Relaxed structures from a DFT study of Ca on Al's site in AlN (P63mc)

They can include metastable forms and reference structures, such as a clean host or a free molecule. Learned potentials proposed many of the starting structures, and made any amorphous part.

A periodic cell (Al149CaN150, charge +1, net moment 2 μB), relaxed in r2SCAN:
300
Lattice="15.5355 0 0 -7.7677 13.4541 0 0 0 14.9367" pbc="T T T"
Al -0.001 1.793 0.001
Al 3.105 1.795 -0.001
Al 6.213 1.798 0.001
Al 9.321 1.798 0.001
Al 12.429 1.795 -0.001
Al -1.555 4.478 -0.001
Al 1.553 4.478 0
Al 4.662 4.484 0
Al 7.767 4.486 0.001
Al 10.873 4.484 0
Al -3.115 7.171 -0.001
Al -0.001 7.178 0.003
Al 3.113 7.171 -0.001
Al 6.216 7.175 0
Al 9.319 7.175 0
Al -4.669 9.87 0
Al -1.551 9.865 0.005
Al 1.55 9.865 0.005
Al 4.668 9.87 0
Al 7.767 9.868 -0.001
Al -6.218 12.56 0.001
Al -3.115 12.563 0
Al -0.001 12.568 -0.001
Al 3.113 12.563 0
Al 6.216 12.56 0.001
N -0.001 1.793 1.9
N 3.104 1.794 1.898
N 6.213 1.797 1.9
N 9.321 1.797 1.9
N 12.43 1.794 1.898
N -1.554 4.477 1.896
N 1.553 4.477 1.896
N 4.661 4.484 1.9
N 7.767 4.485 1.901
N 10.873 4.484 1.9
N -3.116 7.17 1.894
N -0.001 7.18 1.92
N 3.115 7.17 1.894
N 6.215 7.175 1.9
N 9.319 7.175 1.9
N -4.67 9.871 1.897
N -1.551 9.865 1.925
N 1.55 9.865 1.925
N 4.669 9.871 1.897
N 7.767 9.869 1.898
N -6.217 12.559 1.9
N -3.116 12.564 1.897
N -0.001 12.569 1.894
N 3.115 12.564 1.897
N 6.216 12.559 1.9
Al 1.552 0.898 2.487
Al 4.658 0.904 2.484
Al 7.767 0.907 2.488
Al 10.876 0.904 2.484
Al 13.982 0.898 2.487
Al -0.001 3.585 2.487
Al 3.109 3.586 2.485
Al 6.214 3.59 2.488
Al 9.32 3.59 2.488
Al 12.425 3.586 2.485
Al -1.567 6.268 2.469
Al 1.565 6.268 2.469
Al 4.666 6.275 2.488
Al 7.767 6.278 2.488
Al 10.868 6.275 2.488
Al -3.126 8.962 2.462
Al -0.001 8.967 2.505
Al 3.125 8.962 2.462
Al 6.219 8.968 2.484
Al 9.315 8.968 2.484
Al -4.667 11.664 2.484
Al -1.557 11.681 2.461
Al 1.556 11.681 2.461
Al 4.665 11.664 2.484
Al 7.767 11.662 2.487
N 1.553 0.898 4.388
N 4.659 0.906 4.384
N 7.767 0.904 4.391
N 10.875 0.906 4.384
N 13.981 0.898 4.388
N -0.001 3.588 4.389
N 3.112 3.585 4.384
N 6.215 3.59 4.389
N 9.319 3.59 4.389
N 12.422 3.585 4.384
N -1.577 6.263 4.362
N 1.576 6.263 4.362
N 4.665 6.276 4.391
N 7.767 6.278 4.39
N 10.869 6.276 4.391
N -3.136 8.958 4.359
N 3.135 8.958 4.359
N 6.221 8.966 4.384
N 9.313 8.966 4.384
N -4.663 11.661 4.388
N -1.558 11.693 4.359
N 1.557 11.693 4.359
N 4.661 11.661 4.388
N 7.767 11.66 4.388
N -0.001 8.973 4.486
Al -0.001 7.098 4.923
Al -1.618 9.903 4.875
Al 1.616 9.903 4.875
Al -0.001 1.792 4.977
Al 3.105 1.796 4.973
Al 6.212 1.8 4.975
Al 9.322 1.8 4.975
Al 12.429 1.796 4.973
Al -1.562 4.471 4.972
Al 1.56 4.471 4.972
Al 4.662 4.482 4.976
Al 7.767 4.485 4.977
Al 10.872 4.482 4.976
Al -3.114 7.169 4.967
Al 3.113 7.169 4.967
Al 6.217 7.174 4.976
Al 9.317 7.174 4.976
Al -4.68 9.868 4.965
Al 4.679 9.868 4.965
Al 7.767 9.868 4.973
Al -6.219 12.56 4.976
Al -3.119 12.574 4.964
Al -0.001 12.569 4.963
Al 3.118 12.574 4.964
Al 6.217 12.56 4.976
N -0.001 6.872 6.786
N -1.869 10.052 6.764
N 1.868 10.052 6.764
N -0.001 1.787 6.877
N 3.104 1.791 6.875
N 6.214 1.796 6.879
N 9.321 1.796 6.879
N 12.43 1.791 6.875
N -1.575 4.437 6.873
N 1.574 4.437 6.873
N 4.663 4.482 6.879
N 7.767 4.485 6.878
N 10.871 4.482 6.879
N -3.103 7.177 6.878
N 3.102 7.177 6.878
N 6.215 7.174 6.88
N 9.319 7.174 6.88
N -4.707 9.875 6.869
N 4.706 9.875 6.869
N 7.767 9.87 6.875
N -6.221 12.561 6.877
N -3.14 12.595 6.869
N -0.001 12.551 6.877
N 3.138 12.595 6.869
N 6.22 12.561 6.877
Ca -0.001 8.993 7.305
Al 1.55 0.897 7.469
Al 4.653 0.925 7.477
Al 7.767 0.913 7.471
Al 10.881 0.925 7.477
Al 13.984 0.897 7.469
Al -0.001 3.574 7.468
Al 3.122 3.572 7.477
Al 6.218 3.591 7.47
Al 9.317 3.591 7.47
Al 12.412 3.572 7.477
Al -1.588 6.21 7.485
Al 1.586 6.21 7.485
Al 4.668 6.27 7.471
Al 7.767 6.273 7.47
Al 10.866 6.27 7.471
Al -3.208 8.95 7.498
Al 3.207 8.95 7.498
Al 6.238 8.961 7.476
Al 9.296 8.961 7.476
Al -4.678 11.669 7.471
Al 4.676 11.669 7.471
Al 7.767 11.663 7.469
Al -1.594 11.76 7.5
Al 1.593 11.76 7.5
N 1.554 0.897 9.369
N 4.66 0.899 9.372
N 7.767 0.894 9.369
N 10.874 0.899 9.372
N 13.98 0.897 9.369
N -0.001 3.588 9.368
N 3.11 3.585 9.373
N 6.214 3.588 9.369
N 9.32 3.588 9.369
N 12.425 3.585 9.373
N -1.556 6.274 9.376
N 1.554 6.275 9.376
N 4.658 6.28 9.369
N 7.767 6.278 9.368
N 10.876 6.28 9.369
N -3.11 8.971 9.378
N 3.109 8.971 9.378
N 6.215 8.969 9.372
N 9.319 8.969 9.372
N -4.661 11.66 9.369
N -1.557 11.664 9.379
N 1.555 11.664 9.379
N 4.659 11.66 9.369
N 7.767 11.659 9.368
N -0.001 8.974 9.546
Al -0.001 1.793 9.96
Al 3.104 1.794 9.966
Al 6.214 1.797 9.964
Al 9.32 1.797 9.964
Al 12.43 1.794 9.966
Al -1.554 4.478 9.968
Al 1.553 4.478 9.968
Al 4.661 4.484 9.963
Al 7.767 4.485 9.961
Al 10.873 4.484 9.963
Al -3.106 7.172 9.974
Al -0.001 7.174 9.998
Al 3.105 7.172 9.974
Al 6.214 7.174 9.963
Al 9.32 7.174 9.963
Al -4.668 9.87 9.973
Al -1.556 9.867 10.009
Al 1.554 9.867 10.009
Al 4.667 9.87 9.973
Al 7.767 9.869 9.966
Al -6.217 12.559 9.961
Al -3.116 12.562 9.974
Al -0.001 12.56 9.979
Al 3.114 12.562 9.974
Al 6.216 12.559 9.961
N -0.001 1.793 11.858
N 3.106 1.794 11.861
N 6.214 1.795 11.86
N 9.32 1.795 11.86
N 12.428 1.794 11.861
N -1.556 4.482 11.865
N 1.555 4.482 11.865
N 4.661 4.485 11.859
N 7.767 4.485 11.858
N 10.873 4.485 11.859
N -3.107 7.177 11.871
N -0.001 7.155 11.895
N 3.105 7.177 11.871
N 6.214 7.176 11.859
N 9.32 7.176 11.859
N -4.665 9.867 11.867
N -1.574 9.879 11.901
N 1.573 9.879 11.901
N 4.663 9.867 11.867
N 7.767 9.867 11.861
N -6.215 12.558 11.858
N -3.11 12.561 11.868
N -0.001 12.556 11.874
N 3.108 12.561 11.868
N 6.214 12.558 11.858
Al 1.552 0.897 12.449
Al 13.982 0.897 12.449
Al 6.214 3.589 12.45
Al 9.32 3.589 12.45
Al 7.767 6.278 12.45
Al -0.001 8.969 12.436
Al 7.767 11.661 12.45
Al 4.659 0.902 12.452
Al 7.767 0.902 12.452
Al 10.875 0.902 12.452
Al -0.001 3.585 12.451
Al 3.109 3.587 12.451
Al 12.425 3.587 12.451
Al -1.556 6.272 12.466
Al 1.555 6.272 12.466
Al 4.663 6.277 12.451
Al 10.871 6.277 12.451
Al -3.116 8.97 12.47
Al 3.114 8.97 12.47
Al 6.217 8.968 12.452
Al 9.317 8.968 12.452
Al -4.665 11.662 12.453
Al -1.56 11.667 12.471
Al 1.558 11.667 12.471
Al 4.664 11.662 12.453
N 1.552 0.897 14.348
N 4.66 0.9 14.349
N 7.767 0.903 14.348
N 10.874 0.9 14.349
N 13.982 0.897 14.348
N -0.001 3.586 14.348
N 3.109 3.588 14.348
N 6.214 3.589 14.348
N 9.32 3.589 14.348
N 12.426 3.588 14.348
N 4.664 6.277 14.347
N 7.767 6.278 14.348
N 10.87 6.277 14.347
N 6.216 8.968 14.349
N 9.318 8.968 14.349
N -4.664 11.662 14.35
N 4.663 11.662 14.35
N 7.767 11.661 14.348
N -1.556 6.277 14.364
N 1.555 6.277 14.364
N -3.111 8.97 14.367
N -0.001 8.97 14.355
N 3.11 8.97 14.367
N -1.556 11.664 14.369
N 1.555 11.664 14.369

A periodic cell (Al149CaN150, net moment 1 μB), relaxed in r2SCAN:
300
Lattice="15.5355 0 0 -7.7677 13.4541 0 0 0 14.9367" pbc="T T T"
Al -0.002 1.794 0.001
Al 3.104 1.796 0
Al 6.214 1.797 0.001
Al 9.321 1.796 0
Al 12.428 1.794 0
Al -1.555 4.479 0.001
Al 1.553 4.481 0
Al 4.66 4.485 0
Al 7.767 4.485 0.001
Al 10.873 4.483 0
Al -3.114 7.169 0
Al 3.112 7.172 -0.001
Al 6.213 7.175 0
Al 9.318 7.174 0.001
Al -4.67 9.869 0.001
Al -1.549 9.863 0.001
Al 4.663 9.868 0
Al 7.764 9.867 0
Al -6.219 12.56 0.001
Al -3.115 12.563 0.001
Al 0.002 12.566 0
Al 3.111 12.56 0.001
Al 6.213 12.558 0.001
N -0.002 1.794 1.901
N 3.103 1.795 1.898
N 6.213 1.796 1.9
N 9.321 1.796 1.9
N 12.428 1.794 1.898
N -1.555 4.478 1.896
N 1.552 4.478 1.895
N 4.661 4.484 1.899
N 7.767 4.485 1.901
N 10.872 4.484 1.9
N -3.117 7.169 1.892
N -0.001 7.18 1.909
N 3.113 7.171 1.891
N 6.214 7.175 1.899
N 9.318 7.175 1.9
N -4.674 9.872 1.896
N -1.553 9.865 1.919
N 1.548 9.864 1.909
N 4.665 9.87 1.895
N 7.764 9.868 1.898
N -6.22 12.56 1.9
N -3.119 12.565 1.896
N 0.001 12.568 1.892
N 3.112 12.561 1.896
N 6.213 12.559 1.901
Al 1.55 0.9 2.489
Al 4.657 0.905 2.485
Al 7.768 0.903 2.49
Al 10.875 0.899 2.488
Al 13.98 0.898 2.49
Al -0.001 3.587 2.491
Al 3.106 3.589 2.488
Al 6.213 3.59 2.49
Al 9.32 3.588 2.49
Al 12.426 3.586 2.488
Al -1.561 6.272 2.475
Al 1.562 6.273 2.474
Al 4.662 6.278 2.49
Al 7.765 6.278 2.49
Al 10.869 6.275 2.49
Al -3.126 8.961 2.459
Al 0.004 8.967 2.514
Al 3.116 8.964 2.474
Al 6.212 8.969 2.488
Al 9.312 8.968 2.485
Al -4.668 11.664 2.485
Al -1.556 11.68 2.459
Al 1.555 11.67 2.475
Al 4.66 11.661 2.491
Al 7.763 11.661 2.489
N 1.552 0.898 4.389
N 4.657 0.908 4.384
N 7.767 0.903 4.391
N 10.875 0.903 4.385
N 13.98 0.897 4.389
N -0.001 3.588 4.391
N 3.111 3.586 4.385
N 6.215 3.589 4.39
N 9.319 3.589 4.389
N 12.422 3.584 4.385
N -1.575 6.265 4.363
N 1.573 6.265 4.36
N 4.665 6.276 4.39
N 7.767 6.277 4.39
N 10.868 6.276 4.391
N -3.143 8.958 4.353
N 3.128 8.958 4.36
N 6.217 8.966 4.385
N 9.31 8.966 4.384
N -4.666 11.663 4.388
N -1.562 11.696 4.353
N 1.554 11.685 4.363
N 4.659 11.66 4.391
N 7.765 11.66 4.389
N -0.009 8.974 4.465
Al -1.613 9.9 4.857
Al -0.003 1.795 4.98
Al 3.103 1.799 4.976
Al 6.213 1.798 4.977
Al 9.323 1.796 4.978
Al 12.427 1.794 4.979
Al -1.561 4.477 4.98
Al 1.558 4.48 4.981
Al 4.66 4.485 4.979
Al 7.767 4.485 4.978
Al 10.873 4.481 4.978
Al 0.001 7.109 4.96
Al -3.11 7.17 4.966
Al 3.108 7.175 4.974
Al 6.214 7.175 4.979
Al 9.317 7.174 4.977
Al -4.682 9.867 4.963
Al 1.611 9.898 4.961
Al 4.667 9.864 4.981
Al 7.761 9.866 4.976
Al -6.222 12.561 4.978
Al -3.119 12.574 4.963
Al 0.003 12.561 4.966
Al 3.11 12.567 4.98
Al 6.212 12.558 4.98
N -1.918 10.076 6.742
N 0.002 6.906 6.796
N 1.787 9.998 6.796
N -0.001 1.787 6.879
N 3.105 1.791 6.877
N 6.216 1.795 6.881
N 9.322 1.798 6.88
N 12.429 1.793 6.878
N -1.58 4.435 6.877
N 1.578 4.437 6.878
N 4.666 4.481 6.881
N 7.769 4.484 6.879
N 10.871 4.482 6.88
N -3.102 7.177 6.878
N 3.108 7.174 6.879
N 6.219 7.172 6.881
N 9.321 7.173 6.881
N -4.716 9.877 6.868
N 4.714 9.868 6.878
N 7.768 9.869 6.877
N -6.223 12.562 6.878
N -3.144 12.599 6.868
N 0.001 12.551 6.878
N 3.137 12.604 6.877
N 6.219 12.561 6.879
Ca -0.078 9.013 7.364
Al 1.549 0.9 7.469
Al 4.652 0.927 7.476
Al 7.774 0.904 7.47
Al 10.883 0.914 7.475
Al 13.98 0.897 7.468
Al 0.001 3.581 7.464
Al 3.119 3.577 7.475
Al 6.218 3.591 7.47
Al 9.318 3.589 7.47
Al 12.417 3.571 7.475
Al -1.556 6.216 7.469
Al 1.565 6.23 7.467
Al 4.661 6.278 7.469
Al 7.767 6.273 7.47
Al 10.872 6.269 7.47
Al -3.225 8.946 7.496
Al 3.154 8.983 7.467
Al 6.229 8.964 7.475
Al 9.29 8.961 7.476
Al -4.68 11.671 7.469
Al 1.606 11.693 7.469
Al 4.666 11.662 7.464
Al 7.763 11.662 7.469
Al -1.592 11.773 7.496
N 1.554 0.897 9.369
N 4.661 0.898 9.373
N 7.767 0.894 9.37
N 10.875 0.901 9.375
N 13.981 0.897 9.37
N 0 3.586 9.369
N 3.112 3.584 9.374
N 6.216 3.587 9.37
N 9.32 3.588 9.37
N 12.424 3.585 9.375
N -1.555 6.273 9.374
N 1.555 6.273 9.375
N 4.661 6.278 9.37
N 7.769 6.277 9.37
N 10.877 6.28 9.37
N -3.111 8.972 9.376
N 3.112 8.97 9.375
N 6.22 8.967 9.374
N 9.32 8.968 9.373
N -4.661 11.66 9.369
N -1.558 11.662 9.376
N 1.557 11.664 9.374
N 4.661 11.66 9.369
N 7.768 11.659 9.369
N -0.009 8.974 9.604
Al -0.001 1.794 9.958
Al 3.105 1.795 9.964
Al 6.216 1.795 9.962
Al 9.322 1.794 9.961
Al 12.429 1.793 9.964
Al -1.554 4.48 9.963
Al 1.555 4.483 9.961
Al 4.662 4.485 9.96
Al 7.768 4.484 9.961
Al 10.874 4.483 9.961
Al -3.101 7.169 9.969
Al 0.002 7.169 9.999
Al 3.103 7.177 9.96
Al 6.214 7.174 9.96
Al 9.321 7.173 9.962
Al -4.669 9.869 9.972
Al -1.561 9.87 10.026
Al 1.56 9.867 9.999
Al 4.663 9.866 9.961
Al 7.766 9.867 9.964
Al -6.218 12.559 9.96
Al -3.114 12.562 9.972
Al 0.008 12.554 9.969
Al 3.11 12.559 9.963
Al 6.213 12.557 9.958
N -0.001 1.792 11.857
N 3.106 1.793 11.861
N 6.214 1.794 11.859
N 9.32 1.795 11.86
N 12.429 1.793 11.862
N -1.557 4.48 11.863
N 1.556 4.479 11.862
N 4.662 4.484 11.859
N 7.767 4.484 11.859
N 10.873 4.485 11.86
N -0.001 7.146 11.9
N -3.107 7.177 11.869
N 3.106 7.175 11.865
N 6.215 7.174 11.859
N 9.32 7.175 11.859
N -4.667 9.867 11.867
N -1.584 9.883 11.912
N 1.578 9.881 11.9
N 4.666 9.867 11.862
N 7.768 9.867 11.861
N -6.216 12.558 11.858
N -3.111 12.562 11.867
N -0.002 12.556 11.869
N 3.109 12.562 11.863
N 6.215 12.558 11.857
Al 1.551 0.898 12.449
Al 7.767 0.899 12.449
Al 10.875 0.899 12.449
Al 13.982 0.896 12.448
Al 0 3.586 12.448
Al 3.108 3.587 12.448
Al 6.214 3.589 12.449
Al 9.32 3.588 12.449
Al 12.426 3.586 12.449
Al 4.661 6.278 12.447
Al 7.766 6.277 12.449
Al 10.872 6.277 12.449
Al 0.001 8.968 12.416
Al 6.215 8.968 12.448
Al 4.662 11.661 12.448
Al 7.766 11.661 12.449
Al 4.659 0.902 12.451
Al -1.555 6.27 12.464
Al 1.557 6.271 12.462
Al -3.118 8.969 12.473
Al 3.115 8.97 12.462
Al 9.316 8.967 12.451
Al -4.665 11.662 12.453
Al -1.559 11.67 12.473
Al 1.56 11.666 12.464
N 1.552 0.897 14.348
N 4.659 0.901 14.349
N 7.767 0.902 14.347
N 10.874 0.899 14.348
N 13.981 0.897 14.348
N -0.001 3.585 14.346
N 3.108 3.587 14.347
N 6.214 3.588 14.348
N 9.319 3.588 14.348
N 12.425 3.587 14.348
N 4.664 6.276 14.345
N 7.767 6.278 14.348
N 10.869 6.276 14.347
N -0.002 8.97 14.342
N 6.215 8.968 14.347
N 9.317 8.968 14.349
N -4.665 11.662 14.349
N 4.662 11.662 14.346
N 7.766 11.661 14.348
N -1.558 6.275 14.362
N 1.556 6.275 14.36
N -3.115 8.968 14.369
N 3.111 8.968 14.36
N -1.557 11.667 14.369
N 1.554 11.666 14.362
Al 0 7.18 14.935
Al 1.549 9.863 14.935

A periodic cell (Al149CaN150, charge -1), relaxed in r2SCAN:
300
Lattice="15.5355 0 0 -7.7677 13.4541 0 0 0 14.9367" pbc="T T T"
Al -0.001 1.794 0.002
Al 3.106 1.794 0
Al 6.213 1.795 0
Al 9.32 1.795 0
Al 12.427 1.794 0
Al -1.555 4.48 0.001
Al 1.553 4.48 0.001
Al 4.66 4.485 0
Al 7.766 4.485 0.002
Al 10.873 4.485 0
Al -3.114 7.172 0
Al 3.112 7.172 0
Al 6.213 7.175 0
Al 9.319 7.175 0
Al -4.666 9.869 0.001
Al 4.664 9.869 0.001
Al 7.766 9.867 0
Al -6.216 12.558 0.002
Al -3.112 12.56 0.001
Al -0.001 12.564 0
Al 3.11 12.56 0.001
Al 6.213 12.558 0.002
N -0.001 1.793 1.901
N 3.105 1.794 1.898
N 6.213 1.796 1.899
N 9.32 1.796 1.899
N 12.428 1.794 1.898
N -1.555 4.476 1.894
N 1.552 4.476 1.894
N 4.661 4.484 1.899
N 7.766 4.485 1.901
N 10.872 4.484 1.899
N -3.117 7.171 1.889
N -0.001 7.18 1.9
N 3.114 7.171 1.889
N 6.214 7.175 1.899
N 9.319 7.175 1.899
N -4.669 9.871 1.894
N -1.551 9.865 1.9
N 1.549 9.865 1.9
N 4.667 9.871 1.894
N 7.766 9.868 1.898
N -6.217 12.558 1.901
N -3.116 12.562 1.894
N -0.001 12.567 1.889
N 3.113 12.562 1.894
N 6.214 12.558 1.901
Al 1.553 0.897 2.492
Al 4.659 0.898 2.49
Al 7.766 0.899 2.492
Al 10.874 0.898 2.49
Al 13.98 0.897 2.492
Al -0.001 3.588 2.492
Al 3.106 3.587 2.49
Al 6.213 3.588 2.491
Al 9.32 3.588 2.491
Al 12.427 3.587 2.49
Al -1.561 6.275 2.473
Al 1.559 6.275 2.473
Al 4.661 6.278 2.492
Al 7.766 6.279 2.491
Al 10.872 6.278 2.492
Al -3.115 8.966 2.473
Al -0.001 8.97 2.521
Al 3.112 8.966 2.473
Al 6.214 8.97 2.49
Al 9.319 8.97 2.49
Al -4.662 11.661 2.492
Al -1.555 11.668 2.473
Al 1.552 11.668 2.473
Al 4.66 11.661 2.492
Al 7.766 11.66 2.492
N 1.553 0.897 4.39
N 4.658 0.904 4.385
N 7.766 0.904 4.391
N 10.874 0.904 4.385
N 13.98 0.897 4.39
N -0.001 3.587 4.391
N 3.111 3.584 4.385
N 6.214 3.589 4.39
N 9.319 3.589 4.39
N 12.422 3.584 4.385
N -1.578 6.262 4.355
N 1.575 6.262 4.355
N 4.665 6.276 4.391
N 7.766 6.277 4.39
N 10.868 6.276 4.391
N -3.134 8.958 4.355
N -0.001 8.97 4.446
N 3.131 8.958 4.355
N 6.219 8.967 4.385
N 9.314 8.967 4.385
N -4.663 11.661 4.391
N -1.558 11.688 4.355
N 1.555 11.688 4.355
N 4.66 11.661 4.391
N 7.766 11.66 4.39
Al -0.001 1.794 4.983
Al 3.107 1.795 4.981
Al 6.212 1.795 4.98
Al 9.321 1.795 4.98
Al 12.426 1.795 4.981
Al -1.561 4.482 4.982
Al 1.558 4.481 4.982
Al 4.659 4.484 4.98
Al 7.766 4.485 4.979
Al 10.873 4.484 4.98
Al -0.001 7.116 4.96
Al -3.106 7.177 4.972
Al 3.104 7.177 4.972
Al 6.214 7.176 4.98
Al 9.319 7.176 4.98
Al -4.668 9.863 4.982
Al -1.606 9.896 4.96
Al 1.604 9.896 4.96
Al 4.665 9.863 4.982
Al 7.766 9.865 4.981
Al -6.215 12.557 4.983
Al -3.109 12.564 4.982
Al -0.001 12.555 4.972
Al 3.106 12.564 4.982
Al 6.213 12.557 4.983
N -0.001 6.874 6.78
N -1.816 10.017 6.78
N 1.814 10.018 6.78
N -0.001 1.786 6.881
N 3.105 1.794 6.88
N 6.214 1.8 6.882
N 9.318 1.8 6.882
N 12.428 1.794 6.88
N -1.585 4.428 6.879
N 1.582 4.428 6.879
N 4.665 4.483 6.882
N 7.766 4.485 6.879
N 10.868 4.483 6.882
N -3.108 7.176 6.878
N 3.105 7.176 6.879
N 6.217 7.172 6.882
N 9.316 7.172 6.882
N -4.726 9.869 6.879
N 4.724 9.869 6.879
N 7.766 9.867 6.88
N -6.222 12.561 6.881
N -3.142 12.612 6.879
N -0.001 12.557 6.878
N 3.14 12.612 6.879
N 6.22 12.561 6.88
Ca -0.001 8.97 7.423
Al 1.553 0.898 7.468
Al 4.653 0.917 7.475
Al 7.766 0.894 7.468
Al 10.88 0.917 7.475
Al 13.98 0.898 7.468
Al -0.001 3.583 7.462
Al 3.12 3.573 7.475
Al 6.217 3.59 7.47
Al 9.316 3.59 7.47
Al 12.413 3.573 7.475
Al -1.56 6.221 7.458
Al 1.558 6.221 7.458
Al 4.657 6.28 7.468
Al 7.766 6.275 7.47
Al 10.876 6.28 7.468
Al -3.162 8.994 7.458
Al 3.159 8.994 7.458
Al 6.233 8.965 7.475
Al 9.3 8.965 7.475
Al -4.667 11.663 7.462
Al -1.603 11.694 7.459
Al 1.6 11.694 7.458
Al 4.664 11.663 7.462
Al 7.766 11.66 7.468
N 1.553 0.898 9.37
N 4.659 0.904 9.376
N 7.766 0.897 9.371
N 10.874 0.904 9.376
N 13.98 0.898 9.37
N -0.001 3.586 9.369
N 3.111 3.584 9.376
N 6.215 3.589 9.371
N 9.318 3.589 9.371
N 12.421 3.585 9.376
N -1.556 6.272 9.373
N 1.553 6.272 9.373
N 4.659 6.279 9.371
N 7.766 6.277 9.371
N 10.873 6.279 9.371
N -3.114 8.972 9.373
N 3.112 8.972 9.373
N 6.219 8.967 9.376
N 9.314 8.967 9.376
N -4.663 11.661 9.369
N -1.56 11.664 9.373
N 1.558 11.664 9.373
N 4.661 11.661 9.369
N 7.766 11.66 9.37
N -0.001 8.97 9.667
Al -0.001 1.794 9.956
Al 3.105 1.794 9.963
Al 6.214 1.794 9.959
Al 9.319 1.794 9.959
Al 12.427 1.794 9.963
Al -1.556 4.483 9.959
Al 1.554 4.483 9.959
Al 4.66 4.486 9.959
Al 7.766 4.485 9.96
Al 10.873 4.486 9.959
Al -3.102 7.179 9.956
Al -0.001 7.162 10.011
Al 3.1 7.179 9.955
Al 6.212 7.174 9.959
Al 9.32 7.174 9.959
Al -4.664 9.866 9.959
Al -1.567 9.874 10.011
Al 1.564 9.874 10.011
Al 4.662 9.866 9.959
Al 7.766 9.867 9.963
Al -6.215 12.557 9.956
Al -3.109 12.56 9.959
Al -0.001 12.55 9.956
Al 3.107 12.56 9.959
Al 6.213 12.557 9.956
N -0.001 1.792 11.858
N 3.104 1.793 11.862
N 6.213 1.796 11.86
N 9.32 1.796 11.86
N 12.429 1.793 11.862
N -1.558 4.477 11.861
N 1.556 4.477 11.861
N 4.661 4.484 11.86
N 7.766 4.485 11.86
N 10.872 4.484 11.86
N -0.001 7.135 11.909
N -3.108 7.176 11.864
N 3.106 7.176 11.864
N 6.214 7.175 11.86
N 9.318 7.175 11.86
N -4.67 9.867 11.861
N -1.59 9.887 11.909
N 1.588 9.887 11.909
N 4.668 9.867 11.861
N 7.766 9.868 11.862
N -6.217 12.558 11.858
N -3.113 12.564 11.862
N -0.001 12.557 11.864
N 3.111 12.564 11.861
N 6.215 12.558 11.857
Al 1.551 0.897 12.448
Al 4.658 0.9 12.448
Al 7.766 0.897 12.446
Al 10.874 0.9 12.448
Al 13.982 0.897 12.448
Al -0.001 3.586 12.446
Al 3.108 3.586 12.448
Al 6.213 3.588 12.449
Al 9.319 3.588 12.449
Al 12.425 3.586 12.448
Al 4.659 6.279 12.446
Al 7.766 6.278 12.449
Al 10.873 6.279 12.446
Al -0.001 8.97 12.39
Al 6.216 8.969 12.448
Al 9.317 8.969 12.448
Al -4.663 11.661 12.446
Al 4.661 11.661 12.446
Al 7.766 11.662 12.448
Al -1.56 6.269 12.464
Al 1.557 6.269 12.464
Al -3.12 8.97 12.464
Al 3.117 8.97 12.464
Al -1.561 11.67 12.464
Al 1.558 11.67 12.464
N 1.552 0.897 14.348
N 4.659 0.9 14.347
N 7.766 0.903 14.344
N 10.874 0.9 14.347
N 13.981 0.897 14.348
N -0.001 3.585 14.345
N 3.108 3.586 14.347
N 6.214 3.589 14.348
N 9.319 3.589 14.348
N 12.425 3.586 14.347
N 4.664 6.276 14.344
N 7.766 6.278 14.348
N 10.869 6.276 14.344
N -0.001 8.97 14.326
N 6.216 8.968 14.347
N 9.317 8.968 14.347
N -4.665 11.662 14.345
N 4.662 11.662 14.345
N 7.766 11.661 14.348
N -1.561 6.273 14.36
N 1.558 6.273 14.36
N -3.116 8.967 14.36
N 3.114 8.967 14.36
N -1.557 11.669 14.36
N 1.554 11.669 14.36
Al -0.001 7.184 14.928
Al -1.548 9.862 14.928
Al 1.545 9.862 14.928
